Relaxed structures from a DFT study of interstitial H in amorphous In-Ga-Zn oxide (In:Ga:Zn = 2:1:3)

They can include metastable forms and reference structures, such as a clean host or a free molecule. Learned potentials proposed many of the starting structures, and made any amorphous part.

A periodic cell (Ga12HIn24O90Zn36, charge +1), relaxed in r2SCAN:
163
Lattice="12.5641 0 0 0 12.5641 0 0 0 12.5641" pbc="T T T"
In 9.77 1.595 0.143
O 8.623 10.264 0.053
Zn 5.534 7.132 0.223
O 2.707 1.98 0.304
O 3.702 4.85 0.467
O 10.323 5.601 0.532
O 0.892 6.926 0.476
Zn 4.117 9.827 0.488
In 0.309 8.912 0.736
O 0.476 0.28 0.783
O 5.752 2.261 0.799
O 6.573 5.57 0.794
O 3.916 11.932 0.782
Ga 0.863 2.145 0.9
Zn 2.681 6.395 0.871
O 3.917 7.932 0.969
Zn 1.944 11.629 1.087
O 11.508 2.535 1.154
O 8.64 3.139 1.164
O 6.996 8.258 1.415
In 5.24 4.162 1.678
O 11.653 10.412 1.746
O 9.918 0.203 1.785
Zn 8.891 11.113 1.802
O 6.998 11.752 1.862
Ga 11.707 12.25 1.903
Zn 6.588 1.133 2.066
Ga 10.516 6.08 2.291
O 11.314 7.788 2.314
Zn 6.542 9.869 2.398
O 1.536 8.79 2.687
O 4.598 9.987 2.709
Zn 4.141 11.968 2.709
O 1.144 2.645 2.822
In 7.141 6.649 2.848
Zn 11.784 3.338 2.901
O 2.416 6.058 2.871
Ga 8.456 3.576 2.995
O 8.925 5.572 2.97
O 11.938 5.246 3.117
O 5.109 6.338 3.085
In 3.714 7.883 3.093
Ga 10.879 9.37 3.149
O 2.176 11.851 3.055
In 0.597 6.94 3.166
O 6.723 4.187 3.267
O 9.138 9.868 3.307
O 7.888 1.671 3.408
Zn 2.235 4.215 3.423
O 4.089 3.537 3.514
O 11.873 0.311 3.642
Zn 9.886 1.173 3.59
O 5.286 0.597 3.686
O 10.114 3.104 3.928
In 1.219 0.868 4.253
In 1.574 10.1 4.298
Zn 5.331 4.902 4.451
O 6.785 10.501 4.522
In 7.339 12.529 4.531
Ga 4.571 2.075 4.551
O 11.893 10.011 4.571
O 7.115 7.809 4.698
Zn 4.85 10.215 4.668
Ga 8.341 9.191 4.923
O 3.354 8.918 4.959
O 9.415 12.494 5.009
O 9.904 7.926 5.058
O 0.318 7.405 5.189
Zn 11.187 11.74 5.218
O 2.943 1.572 5.345
O 1.658 4.86 5.408
O 1.365 11.644 5.634
O 7.908 5.342 5.737
O 0.083 2.281 5.828
O 5.811 2.571 5.812
Zn 10.88 3.27 5.804
Ga 0.171 5.802 6.017
Ga 9.407 6.388 5.955
Zn 11.547 8.592 5.952
O 4.987 5.735 6.061
Zn 1.825 3.032 6.23
O 10.94 5.291 6.303
In 7.62 3.471 6.399
O 4.485 11.087 6.396
O 7.273 0.101 6.635
Zn 3.21 5.546 6.582
O 8.464 10.005 6.624
In 6.536 6.953 6.655
Zn 3.072 12.512 6.673
O 9.432 2.569 6.873
Zn 9.329 0.531 6.966
In 6.558 10.74 7.122
O 11.298 12.357 7.097
In 3.712 9.192 7.182
O 1.636 9.271 7.341
Zn 6.076 1.332 7.389
O 8.569 7.294 7.416
O 5.752 8.77 7.538
Zn 12.439 1.414 7.594
O 2.892 3.864 7.609
In 0.388 11.019 7.564
O 11.446 9.386 7.665
O 0.469 6.223 7.835
O 1.589 0.25 7.895
O 3.231 7.073 7.938
O 4.388 0.783 8.062
O 6.994 2.818 8.326
Ga 1.48 7.686 8.271
In 9.382 9.194 8.331
O 12.201 3.681 8.61
O 6.27 5.994 8.73
In 11.159 5.536 8.806
In 3.946 2.566 8.925
Zn 1.433 4.308 8.904
O 9.178 0.779 8.982
O 9.177 4.85 8.995
O 6.407 11.298 9.199
In 9.04 2.804 9.344
O 3.826 10.029 9.269
O 10.419 7.532 9.424
Zn 6.459 4.24 9.53
In 8.18 6.686 9.463
Zn 4.569 12.026 9.549
O 12.212 1.09 9.553
In 4.225 6.158 9.64
Zn 10.883 12.306 9.55
O 0.23 10.796 9.707
O 9.666 10.785 9.735
Zn 1.513 0.647 9.794
Zn 11.873 8.981 9.754
O 2.165 2.531 9.948
O 7.768 8.721 9.908
Zn 8.069 12.049 9.901
O 1.181 8.175 10.021
In 5.749 9.262 9.964
O 4.615 4.096 10.149
O 2.282 5.454 10.292
Zn 12.156 2.801 10.39
In 2.084 10.178 10.455
O 2.882 12.216 10.722
O 11.788 5.629 10.827
O 5.031 1.245 10.852
O 5.057 7.5 10.922
O 7.469 3.438 11.022
O 10.281 2.931 11.137
Zn 0.9 6.534 11.146
Zn 10.545 7.028 11.534
In 2.764 3.738 11.594
O 8.516 6.715 11.557
Zn 10.25 10.437 11.624
O 7.796 0.574 11.734
Ga 6.528 1.973 11.704
O 10.799 12.386 11.738
O 11.375 8.841 11.766
O 5.655 10.168 11.889
H 11.748 12.511 11.917
O 0.668 3.434 12.046
Ga 3.726 0.685 12.083
Zn 7.926 8.514 12.172
Zn 11.512 4.279 12.391
Zn 6.952 11.439 12.431
In 8.334 4.822 12.514
O 1.962 10.013 12.543

A periodic cell (Ga12HIn24O90Zn36, charge +1), relaxed in HSE06:
163
Lattice="12.5641 0 0 0 12.5641 0 0 0 12.5641" pbc="T T T"
In 9.779 1.605 0.145
O 8.633 10.251 0.061
Zn 5.516 7.129 0.238
O 2.696 1.972 0.288
O 3.683 4.822 0.493
O 10.297 5.599 0.518
O 0.906 6.946 0.472
Zn 4.116 9.828 0.492
In 0.314 8.916 0.729
O 0.465 0.284 0.781
O 5.77 2.262 0.808
O 6.557 5.564 0.793
O 3.905 11.935 0.772
Ga 0.856 2.145 0.895
Zn 2.682 6.389 0.897
O 3.91 7.935 0.987
O 11.507 2.535 1.144
Zn 1.937 11.635 1.077
O 8.643 3.145 1.153
O 6.991 8.25 1.451
In 5.247 4.147 1.671
O 11.665 10.414 1.745
O 9.925 0.207 1.777
Zn 8.896 11.116 1.808
O 7.004 11.742 1.859
Ga 11.708 12.251 1.907
Zn 6.587 1.118 2.076
Ga 10.509 6.082 2.271
O 11.307 7.787 2.315
Zn 6.539 9.87 2.432
O 1.52 8.791 2.693
O 4.594 9.993 2.724
Zn 4.132 11.968 2.699
O 1.144 2.641 2.816
Zn 11.783 3.343 2.888
O 8.914 5.577 2.94
O 2.403 6.073 2.889
In 7.134 6.646 2.867
Ga 8.452 3.579 2.981
O 11.939 5.253 3.071
O 5.106 6.367 3.101
In 3.703 7.893 3.1
Ga 10.887 9.372 3.14
O 2.167 11.855 3.051
In 0.584 6.945 3.17
O 6.721 4.195 3.254
O 9.149 9.868 3.313
O 7.879 1.666 3.415
Zn 2.241 4.217 3.415
O 4.096 3.536 3.515
O 11.877 0.313 3.639
Zn 9.874 1.174 3.584
O 5.28 0.591 3.688
O 10.109 3.106 3.909
In 1.219 0.863 4.247
In 1.573 10.109 4.283
Zn 5.317 4.915 4.437
Ga 4.577 2.073 4.548
O 6.794 10.508 4.521
In 7.338 12.532 4.548
O 11.894 10.007 4.563
O 7.124 7.805 4.704
Zn 4.861 10.203 4.686
Ga 8.35 9.182 4.928
O 3.343 8.929 4.954
O 9.409 12.499 5.006
O 9.899 7.921 5.071
O 0.308 7.392 5.184
Zn 11.184 11.74 5.207
O 2.94 1.572 5.329
O 1.659 4.865 5.42
O 1.355 11.638 5.62
O 7.919 5.333 5.737
O 0.079 2.28 5.832
O 5.83 2.554 5.8
Zn 10.869 3.28 5.795
Zn 11.546 8.592 5.943
Ga 0.177 5.805 6.033
Ga 9.41 6.383 5.964
O 5.01 5.711 6.077
Zn 1.823 3.036 6.216
O 10.947 5.292 6.291
In 7.613 3.478 6.401
O 4.489 11.081 6.411
O 7.264 0.079 6.639
Zn 3.229 5.535 6.6
O 8.454 9.988 6.63
In 6.543 6.949 6.655
Zn 3.079 12.514 6.664
O 9.415 2.574 6.85
Zn 9.33 0.544 6.96
In 6.561 10.723 7.135
O 11.301 12.329 7.091
In 3.715 9.195 7.19
Zn 6.086 1.333 7.389
O 8.569 7.279 7.416
O 1.653 9.267 7.352
O 5.739 8.764 7.494
Zn 12.45 1.366 7.565
O 2.88 3.853 7.614
In 0.392 11.001 7.56
O 11.447 9.379 7.665
O 0.458 6.245 7.84
O 1.597 0.221 7.884
O 3.236 7.062 7.955
O 4.393 0.808 8.07
O 7.003 2.829 8.32
Ga 1.494 7.684 8.278
In 9.382 9.19 8.329
O 12.207 3.722 8.634
O 6.278 5.998 8.745
In 11.161 5.547 8.831
In 3.93 2.574 8.929
Zn 1.442 4.322 8.918
O 9.176 0.803 8.978
O 9.187 4.857 9.026
O 6.407 11.293 9.197
O 3.84 10.009 9.283
In 9.031 2.817 9.355
O 10.413 7.535 9.423
O 12.22 1.09 9.524
Zn 6.453 4.237 9.531
In 8.179 6.696 9.462
Zn 4.574 12.028 9.541
Zn 10.875 12.324 9.548
In 4.235 6.16 9.651
O 0.258 10.792 9.693
O 9.671 10.789 9.726
Zn 1.518 0.64 9.775
O 7.76 8.726 9.839
Zn 11.881 8.987 9.752
Zn 8.074 12.057 9.889
O 2.169 2.528 9.959
O 1.189 8.18 10.018
In 5.759 9.26 9.984
O 4.608 4.099 10.133
O 2.298 5.456 10.311
Zn 12.156 2.79 10.376
In 2.093 10.175 10.449
O 2.887 12.21 10.709
O 11.791 5.651 10.838
O 5.034 1.246 10.867
O 5.065 7.497 10.925
O 7.465 3.44 11.031
O 10.284 2.914 11.129
Zn 0.907 6.544 11.147
Zn 10.538 7.039 11.528
In 2.751 3.736 11.602
O 8.498 6.732 11.557
Zn 10.246 10.445 11.615
O 7.79 0.569 11.729
Ga 6.532 1.969 11.711
O 10.801 12.398 11.734
O 11.38 8.852 11.766
O 5.666 10.15 11.9
H 11.742 12.515 11.934
O 0.663 3.43 12.044
Ga 3.717 0.682 12.07
Zn 7.936 8.498 12.25
Zn 11.499 4.28 12.372
Zn 6.962 11.429 12.44
In 8.316 4.835 12.52
O 1.955 10.018 12.531

A periodic cell (Ga12HIn24O90Zn36, charge +1), relaxed in r2SCAN:
163
Lattice="12.5641 0 0 0 12.5641 0 0 0 12.5641" pbc="T T T"
Zn 5.482 7.003 0.123
O 8.523 10.172 0.072
In 9.748 1.497 0.153
O 2.738 2.019 0.275
Zn 3.969 9.778 0.297
O 3.782 4.889 0.399
O 0.886 6.91 0.453
O 10.202 5.579 0.656
In 0.243 8.875 0.742
O 3.867 11.869 0.73
O 0.595 0.309 0.839
O 5.744 2.228 0.84
Zn 2.662 6.359 0.839
Ga 0.881 2.144 0.898
O 6.529 5.506 0.871
O 3.919 7.905 0.906
O 11.49 2.496 1.128
Zn 1.903 11.551 1.123
O 8.621 3.091 1.161
O 6.977 8.091 1.264
Ga 11.576 12.225 1.511
In 5.194 4.082 1.739
O 11.602 10.371 1.703
O 6.853 11.644 1.736
O 9.772 0.168 1.83
Zn 6.325 9.763 1.827
Zn 8.758 11.083 1.828
Zn 6.441 0.953 2.052
O 11.364 7.804 2.331
Ga 10.527 6.121 2.367
O 1.533 8.796 2.677
O 4.625 9.95 2.713
Zn 4.122 11.899 2.659
O 1.13 2.666 2.798
Zn 11.764 3.322 2.843
O 2.453 6.064 2.841
In 7.156 6.614 2.805
Ga 8.361 3.285 2.989
In 3.598 8.021 3.001
O 11.956 5.221 3.107
O 2.198 11.789 3.07
O 6.848 4.321 3.231
In 0.624 6.92 3.182
Ga 10.845 9.371 3.192
O 5.116 6.59 3.275
O 9.101 9.906 3.309
O 11.845 0.239 3.447
O 7.764 1.554 3.353
O 4.068 3.45 3.402
Zn 2.254 4.207 3.409
O 9.07 5.982 3.424
Zn 9.955 1.063 3.576
O 5.235 0.494 3.711
O 10.05 3.034 3.837
In 1.139 0.829 4.168
H 5.003 6.327 4.241
In 1.548 10.112 4.322
Ga 4.454 2.002 4.481
O 11.93 10.012 4.564
In 7.318 12.561 4.648
Zn 4.865 10.238 4.652
O 7.38 7.688 4.782
O 6.77 10.532 4.801
O 3.337 8.954 4.947
Zn 6.048 4.357 5.026
Ga 8.345 9.32 4.964
O 9.393 12.471 5.02
O 9.979 8.157 5.053
Zn 11.223 11.768 5.113
O 0.315 7.387 5.189
O 2.85 1.541 5.285
O 1.588 4.86 5.355
Ga 9.147 6.522 5.361
Zn 10.987 3.248 5.607
O 1.336 11.666 5.64
O 5.662 2.615 5.707
O 4.977 5.839 5.737
O 0.09 2.228 5.765
O 7.771 5.204 5.756
Ga 0.033 5.761 5.952
Zn 11.607 8.617 5.999
O 10.778 5.263 6.082
Zn 1.794 3.023 6.167
Zn 3.219 5.549 6.4
O 4.438 11.103 6.403
O 7.301 0.162 6.734
In 6.484 6.983 6.681
O 8.464 10.037 6.726
Zn 3.035 12.531 6.651
Zn 9.389 0.45 7.031
O 9.855 2.421 6.954
O 11.316 12.33 6.987
In 8.548 3.951 7.077
In 6.524 10.788 7.122
In 3.668 9.222 7.158
Zn 6.175 1.586 7.268
O 8.534 7.201 7.324
O 1.6 9.301 7.329
O 2.875 3.906 7.526
Zn 12.266 1.447 7.588
O 5.702 8.775 7.551
In 0.352 11.074 7.563
O 11.471 9.341 7.74
O 0.369 6.23 7.769
O 3.173 7.041 7.835
O 1.577 0.316 7.894
O 4.502 0.83 7.987
Ga 1.413 7.684 8.195
O 7.207 2.86 8.316
In 9.393 9.123 8.32
O 12.201 3.72 8.639
O 6.24 5.91 8.653
In 3.821 2.525 8.828
Zn 1.429 4.349 8.834
In 11.164 5.543 8.846
O 9.187 4.701 8.958
O 9.26 0.659 9.072
O 6.396 11.241 9.238
O 3.798 10.03 9.264
In 8.16 6.639 9.38
O 10.329 7.444 9.426
Zn 6.391 4.151 9.506
In 4.166 6.123 9.536
Zn 4.576 12.079 9.498
O 12.137 1.138 9.56
In 8.998 2.595 9.647
O 0.192 10.86 9.717
Zn 1.431 0.66 9.79
Zn 11.815 9.03 9.783
O 9.743 10.661 9.826
Zn 8.141 11.871 9.823
O 2.1 2.56 9.929
O 7.72 8.65 9.923
In 5.699 9.228 9.931
O 4.554 4.054 10.049
O 1.12 8.17 9.958
Zn 11.015 12.232 10.001
O 2.245 5.466 10.259
Zn 12.201 2.841 10.429
In 2.035 10.189 10.405
O 2.84 12.221 10.662
O 5.021 7.431 10.842
O 4.994 1.189 10.865
O 11.723 5.608 10.899
O 7.395 3.393 11.046
Zn 0.853 6.543 11.12
O 10.282 2.95 11.238
O 8.464 6.563 11.472
In 2.763 3.755 11.569
Zn 10.469 6.99 11.555
O 7.776 0.58 11.7
Ga 6.461 1.913 11.737
O 11.324 8.775 11.755
Zn 10.229 10.422 11.805
O 5.663 10.06 11.925
Zn 7.893 8.444 12.019
O 10.809 12.288 12.046
Ga 3.645 0.649 12.058
O 0.669 3.485 12.087
Zn 6.966 11.434 12.28
Zn 11.464 4.267 12.482
In 8.275 4.755 12.527
O 1.921 9.966 12.5

A periodic cell (Ga12HIn24O90Zn36, charge +1), relaxed in r2SCAN:
163
Lattice="12.5641 0 0 0 12.5641 0 0 0 12.5641" pbc="T T T"
O 8.635 10.232 0.034
Zn 12.153 5.035 0.105
In 9.734 1.594 0.168
Zn 5.537 7.022 0.19
O 2.773 2.016 0.306
O 3.775 4.891 0.43
O 0.83 6.793 0.39
O 10.385 5.695 0.484
Zn 4.16 9.759 0.466
O 0.727 0.214 0.824
O 5.794 2.24 0.803
O 6.674 5.522 0.755
In 0.265 8.869 0.752
O 3.934 11.869 0.764
Ga 0.944 2.07 0.941
Zn 2.664 6.374 0.869
O 3.926 7.874 0.939
O 8.704 3.17 1.194
Zn 1.988 11.436 1.186
O 11.569 2.059 1.281
O 7.014 8.223 1.403
In 5.303 4.152 1.645
Ga 11.662 12.422 1.644
O 11.683 10.482 1.698
O 9.787 0.169 1.819
Zn 8.873 11.055 1.799
O 6.967 11.715 1.871
Zn 6.631 1.122 2.072
Ga 10.499 6.15 2.256
O 11.353 7.835 2.352
Zn 6.562 9.811 2.415
O 1.519 8.758 2.688
O 4.618 9.926 2.694
Zn 4.213 11.931 2.679
O 1.175 2.64 2.833
Zn 11.771 3.277 2.791
O 12.007 5.205 2.792
In 7.162 6.607 2.821
O 2.403 6.049 2.855
Ga 8.489 3.584 3.009
O 8.981 5.591 3.023
O 5.119 6.304 3.034
In 3.735 7.857 3.073
Ga 10.945 9.495 3.11
O 2.27 11.768 3.13
In 0.593 6.92 3.24
O 6.762 4.213 3.271
O 9.17 9.85 3.324
O 7.891 1.687 3.446
Zn 2.256 4.198 3.403
O 4.111 3.519 3.465
O 11.874 0.256 3.562
Zn 9.919 1.142 3.567
O 5.304 0.584 3.675
O 10.15 3.098 3.896
In 1.203 0.828 4.185
In 1.591 10.074 4.34
Zn 5.314 4.883 4.425
Ga 4.55 2.051 4.515
O 6.785 10.473 4.517
In 7.364 12.49 4.491
O 11.921 10.019 4.604
O 7.112 7.792 4.669
Zn 4.838 10.212 4.656
O 3.356 8.888 4.943
Ga 8.359 9.155 4.924
O 9.438 12.488 5.028
O 9.895 7.895 5.099
O 0.272 7.355 5.237
Zn 11.24 11.801 5.219
O 2.913 1.558 5.301
O 1.637 4.838 5.388
O 7.883 5.327 5.739
O 1.35 11.665 5.662
O 5.733 2.603 5.806
Zn 10.861 3.224 5.772
O 0.035 2.275 5.863
O 4.939 5.751 6.012
Ga 9.386 6.359 5.971
Zn 11.513 8.604 5.96
Ga 0.157 5.743 6.057
Zn 1.791 2.991 6.199
O 10.922 5.253 6.321
In 7.576 3.444 6.353
O 4.45 11.083 6.38
O 7.216 0.106 6.583
Zn 3.194 5.488 6.594
In 6.508 6.941 6.616
O 8.451 9.996 6.623
Zn 3.013 12.547 6.68
O 9.393 2.574 6.843
Zn 9.26 0.557 6.92
In 6.54 10.739 7.098
In 3.706 9.188 7.171
O 1.614 9.274 7.24
O 11.297 12.429 7.183
Zn 6.015 1.333 7.354
O 8.529 7.278 7.413
O 5.741 8.76 7.523
O 2.811 3.823 7.622
In 0.414 11.069 7.553
Zn 12.4 1.572 7.75
O 11.433 9.441 7.662
O 1.522 0.383 7.942
O 0.462 6.172 7.861
O 3.204 7.063 7.905
O 4.347 0.758 8.053
Ga 1.451 7.693 8.171
O 6.968 2.796 8.288
In 9.355 9.182 8.336
O 12.14 3.581 8.701
O 6.229 5.954 8.687
In 11.127 5.496 8.797
O 9.103 0.755 8.923
In 3.834 2.502 8.948
Zn 1.375 4.252 8.957
O 9.155 4.834 9.007
O 6.401 11.28 9.18
In 8.971 2.776 9.332
O 3.816 10.023 9.257
Zn 10.837 12.295 9.257
In 8.121 6.659 9.434
O 10.425 7.53 9.375
Zn 6.395 4.193 9.494
In 4.211 6.136 9.604
Zn 4.566 12.015 9.551
Zn 11.864 9.039 9.706
O 0.263 10.84 9.678
O 12.087 1.078 9.837
O 9.699 10.796 9.751
Zn 1.394 0.634 9.887
O 1.193 8.244 9.911
O 7.768 8.709 9.882
In 5.744 9.242 9.939
Zn 8.059 12.022 9.922
O 2.079 2.534 10.025
O 4.561 4.056 10.111
O 2.286 5.441 10.286
In 2.089 10.192 10.471
Zn 11.985 2.889 10.626
O 2.849 12.214 10.713
O 11.871 5.697 10.768
O 4.99 1.204 10.85
O 5.07 7.463 10.89
O 7.396 3.411 10.993
Zn 0.978 6.669 10.989
O 10.095 2.937 11.157
Zn 10.516 7.071 11.426
H 11.635 0.069 11.504
O 8.516 6.686 11.507
In 2.775 3.752 11.619
Zn 10.29 10.484 11.646
O 7.763 0.537 11.717
Ga 6.493 1.935 11.681
O 11.402 8.848 11.722
O 5.678 10.122 11.869
Ga 3.685 0.64 12.097
O 10.898 12.342 12.07
O 0.645 3.512 12.238
Zn 7.921 8.485 12.167
In 8.465 4.748 12.408
Zn 6.95 11.407 12.442
O 1.974 9.885 12.54

A periodic cell (Ga12HIn24O90Zn36, charge +1), relaxed in HSE06:
163
Lattice="12.5641 0 0 0 12.5641 0 0 0 12.5641" pbc="T T T"
O 8.645 10.222 0.044
Zn 12.15 5.048 0.098
In 9.756 1.609 0.174
Zn 5.515 7.026 0.201
O 2.761 2.008 0.293
O 0.837 6.807 0.391
O 3.75 4.859 0.459
O 10.363 5.693 0.469
Zn 4.162 9.759 0.471
In 0.267 8.874 0.742
O 0.716 0.223 0.828
O 5.81 2.244 0.81
O 6.646 5.522 0.758
O 3.926 11.871 0.753
Ga 0.94 2.076 0.943
Zn 2.663 6.366 0.893
O 3.914 7.876 0.957
O 8.709 3.18 1.181
Zn 1.982 11.447 1.168
O 11.571 2.068 1.284
O 7.008 8.217 1.439
In 5.303 4.138 1.642
O 11.687 10.482 1.697
Ga 11.665 12.422 1.656
O 9.799 0.177 1.811
Zn 8.88 11.064 1.803
O 6.974 11.706 1.87
Zn 6.629 1.107 2.076
Ga 10.491 6.15 2.236
O 11.342 7.832 2.346
Zn 6.561 9.814 2.447
O 12.006 5.213 2.749
O 1.498 8.759 2.686
O 4.615 9.93 2.707
Zn 4.207 11.929 2.668
O 1.178 2.637 2.836
Zn 11.772 3.281 2.796
In 7.151 6.608 2.841
O 2.39 6.063 2.873
Ga 8.482 3.586 2.996
O 8.965 5.597 2.986
O 5.114 6.333 3.059
In 3.723 7.868 3.079
Ga 10.947 9.491 3.103
O 2.265 11.77 3.121
In 0.578 6.924 3.23
O 6.758 4.22 3.255
O 9.176 9.848 3.328
O 7.885 1.681 3.443
Zn 2.263 4.202 3.405
O 4.117 3.519 3.472
O 11.883 0.265 3.564
Zn 9.907 1.147 3.563
O 5.297 0.58 3.676
O 10.142 3.104 3.885
In 1.214 0.816 4.172
In 1.587 10.081 4.319
Zn 5.307 4.895 4.417
Ga 4.557 2.05 4.517
O 6.79 10.483 4.519
In 7.358 12.498 4.507
O 11.921 10.017 4.591
O 7.119 7.791 4.677
Zn 4.846 10.198 4.673
O 3.341 8.898 4.935
Ga 8.367 9.15 4.928
O 9.43 12.493 5.021
O 9.89 7.893 5.11
O 0.261 7.341 5.22
Zn 11.236 11.802 5.209
O 2.911 1.557 5.287
O 1.638 4.843 5.401
O 1.343 11.653 5.646
O 7.894 5.322 5.734
O 5.759 2.581 5.796
Zn 10.844 3.241 5.773
O 0.022 2.288 5.884
Zn 11.518 8.604 5.948
O 4.971 5.712 6.042
Ga 9.389 6.357 5.981
Ga 0.162 5.75 6.067
Zn 1.786 2.993 6.188
O 10.928 5.261 6.314
In 7.563 3.465 6.374
O 4.453 11.076 6.394
O 7.209 0.083 6.588
Zn 3.212 5.479 6.607
In 6.515 6.94 6.618
O 8.442 9.979 6.63
Zn 3.023 12.547 6.672
O 9.37 2.583 6.825
Zn 9.254 0.571 6.909
In 6.543 10.722 7.108
In 3.707 9.192 7.179
O 11.302 12.4 7.172
O 1.631 9.268 7.255
Zn 6.031 1.331 7.358
O 8.527 7.263 7.413
O 5.727 8.753 7.483
In 0.42 11.053 7.544
O 2.804 3.812 7.623
Zn 12.408 1.531 7.728
O 11.436 9.431 7.661
O 1.535 0.352 7.924
O 0.452 6.195 7.862
O 3.211 7.052 7.919
O 4.354 0.784 8.061
Ga 1.467 7.689 8.182
O 6.972 2.805 8.295
In 9.357 9.177 8.332
O 12.147 3.621 8.724
O 6.24 5.958 8.709
In 11.132 5.504 8.822
O 9.1 0.771 8.912
In 3.826 2.514 8.95
Zn 1.386 4.261 8.966
O 9.166 4.837 9.035
O 6.399 11.272 9.177
Zn 10.827 12.298 9.238
In 8.966 2.782 9.345
O 3.829 10.006 9.27
In 8.127 6.666 9.434
O 10.414 7.53 9.372
Zn 6.395 4.193 9.51
Zn 4.57 12.019 9.542
In 4.221 6.137 9.611
Zn 11.873 9.042 9.702
O 0.291 10.833 9.659
O 9.7 10.794 9.74
O 12.1 1.072 9.788
O 7.756 8.709 9.823
Zn 1.406 0.623 9.861
O 1.202 8.246 9.912
Zn 8.062 12.031 9.908
O 2.089 2.53 10.03
In 5.751 9.239 9.955
O 4.556 4.059 10.101
O 2.302 5.442 10.3
In 2.098 10.188 10.463
Zn 11.991 2.871 10.605
O 2.857 12.206 10.704
O 11.875 5.73 10.777
O 4.993 1.208 10.864
O 5.064 7.462 10.892
O 7.401 3.415 11.01
Zn 0.992 6.675 10.993
O 10.107 2.889 11.138
Zn 10.51 7.082 11.423
H 11.631 0.072 11.499
O 8.497 6.706 11.512
In 2.764 3.748 11.623
Zn 10.285 10.491 11.638
O 7.751 0.526 11.707
Ga 6.499 1.931 11.689
O 11.407 8.858 11.72
O 5.696 10.094 11.883
Ga 3.679 0.64 12.084
O 10.891 12.353 12.056
O 0.641 3.512 12.238
Zn 7.921 8.476 12.231
In 8.431 4.774 12.429
Zn 6.959 11.396 12.449
O 1.965 9.89 12.527

A periodic cell (Ga12HIn24O90Zn36, charge +1), relaxed in r2SCAN:
163
Lattice="12.5641 0 0 0 12.5641 0 0 0 12.5641" pbc="T T T"
O 8.556 10.177 0.075
In 9.745 1.534 0.154
O 2.764 2.07 0.27
O 3.852 4.982 0.335
O 0.855 6.913 0.431
Zn 4.168 9.764 0.43
O 10.166 5.633 0.628
In 0.272 8.897 0.717
O 3.938 11.888 0.682
O 0.633 0.337 0.815
O 5.755 2.264 0.839
Ga 0.89 2.177 0.886
O 6.512 5.583 0.886
Zn 2.603 6.36 0.852
O 3.928 7.867 0.897
O 11.498 2.532 1.108
Zn 1.945 11.558 1.077
O 8.629 3.154 1.163
Ga 11.6 12.253 1.468
O 7.115 8.258 1.661
O 11.646 10.401 1.687
O 9.802 0.212 1.823
In 5.197 4.104 1.755
Zn 8.825 11.113 1.781
O 6.905 11.696 1.786
Zn 6.482 1.007 2.051
O 11.353 7.828 2.313
Ga 10.497 6.154 2.354
Zn 6.546 9.863 2.474
Zn 4.138 11.941 2.619
O 1.541 8.789 2.662
O 4.581 9.974 2.669
O 1.125 2.678 2.79
Zn 11.762 3.343 2.836
O 2.426 6.053 2.828
In 7.135 6.596 2.882
Ga 8.385 3.331 3
In 3.614 8.012 2.987
O 2.211 11.816 3.031
O 11.943 5.245 3.052
O 6.832 4.324 3.228
In 0.604 6.934 3.173
Ga 10.883 9.409 3.163
O 5.072 6.538 3.301
O 9.168 10.005 3.334
O 11.854 0.245 3.435
O 7.781 1.597 3.375
O 4.052 3.45 3.384
Zn 2.238 4.209 3.419
O 9.076 5.927 3.446
Zn 9.968 1.084 3.574
O 5.241 0.512 3.701
O 10.071 3.046 3.846
In 1.143 0.84 4.147
H 4.952 6.289 4.271
In 1.557 10.136 4.279
Ga 4.45 2.011 4.474
O 6.761 10.477 4.51
O 11.952 10.027 4.558
In 7.338 12.529 4.597
Zn 4.8 10.286 4.652
O 7.365 7.695 4.792
O 3.324 8.965 4.928
Ga 8.375 9.288 4.923
Zn 6.043 4.351 5.036
O 9.987 8.146 5.019
O 9.4 12.514 5.035
Zn 11.218 11.779 5.099
O 0.311 7.385 5.183
O 2.841 1.557 5.273
O 1.574 4.858 5.351
Ga 9.193 6.492 5.394
Zn 10.96 3.246 5.633
O 1.372 11.677 5.622
O 5.628 2.626 5.723
O 7.765 5.182 5.727
O 0.075 2.239 5.771
O 4.974 5.827 5.76
Ga 0.025 5.765 5.954
Zn 11.608 8.627 5.978
O 10.774 5.265 6.073
Zn 1.783 3.022 6.174
Zn 3.204 5.544 6.372
O 4.457 11.113 6.394
O 8.401 10.042 6.646
Zn 3.037 12.553 6.639
O 7.256 0.122 6.679
In 6.508 6.986 6.67
Zn 9.382 0.471 7.031
O 9.82 2.453 6.994
O 11.318 12.333 6.978
In 8.496 3.98 7.114
In 3.646 9.22 7.138
In 6.502 10.778 7.17
Zn 6.177 1.571 7.25
O 8.588 7.15 7.268
O 1.581 9.308 7.309
O 2.863 3.914 7.529
O 5.668 8.774 7.479
In 0.361 11.085 7.549
Zn 12.275 1.443 7.583
O 11.45 9.356 7.719
O 0.339 6.242 7.767
O 3.134 7.047 7.787
O 1.575 0.337 7.882
O 4.491 0.831 7.973
Ga 1.384 7.696 8.182
O 7.182 2.843 8.334
In 9.37 9.146 8.264
O 6.258 5.9 8.624
O 12.176 3.742 8.655
In 3.819 2.525 8.825
Zn 1.408 4.347 8.827
In 11.137 5.565 8.862
O 9.153 4.728 8.992
O 9.226 0.657 9.062
O 3.807 10.026 9.256
O 6.377 11.27 9.259
In 4.142 6.108 9.434
In 8.147 6.694 9.396
O 10.302 7.464 9.432
Zn 6.396 4.162 9.52
Zn 4.566 12.091 9.49
O 12.133 1.147 9.554
In 9.01 2.6 9.634
O 7.697 8.711 9.608
O 0.231 10.875 9.703
Zn 1.426 0.651 9.785
Zn 11.804 9.066 9.764
O 9.758 10.682 9.804
O 2.096 2.563 9.929
O 1.109 8.182 9.944
In 5.711 9.211 9.916
Zn 8.132 11.872 9.877
O 4.546 4.072 10.028
Zn 11.008 12.247 9.99
O 2.229 5.48 10.237
Zn 12.207 2.846 10.435
In 2.063 10.18 10.43
O 2.854 12.238 10.656
O 4.993 1.247 10.843
O 4.987 7.394 10.761
O 11.679 5.648 10.913
O 7.405 3.422 11.061
Zn 0.826 6.557 11.094
O 10.291 2.954 11.224
In 2.772 3.791 11.546
O 8.355 6.732 11.531
Zn 10.416 7.064 11.552
O 7.753 0.562 11.724
Ga 6.471 1.926 11.735
O 11.351 8.807 11.736
Zn 10.227 10.423 11.771
O 5.813 9.899 11.932
Ga 3.656 0.689 12.041
O 10.809 12.306 12.045
O 0.681 3.528 12.084
Zn 7.687 8.459 12.385
Zn 6.952 11.388 12.37
Zn 11.454 4.309 12.471
In 8.249 4.83 12.526
Zn 5.234 6.736 12.548
O 1.973 9.96 12.513
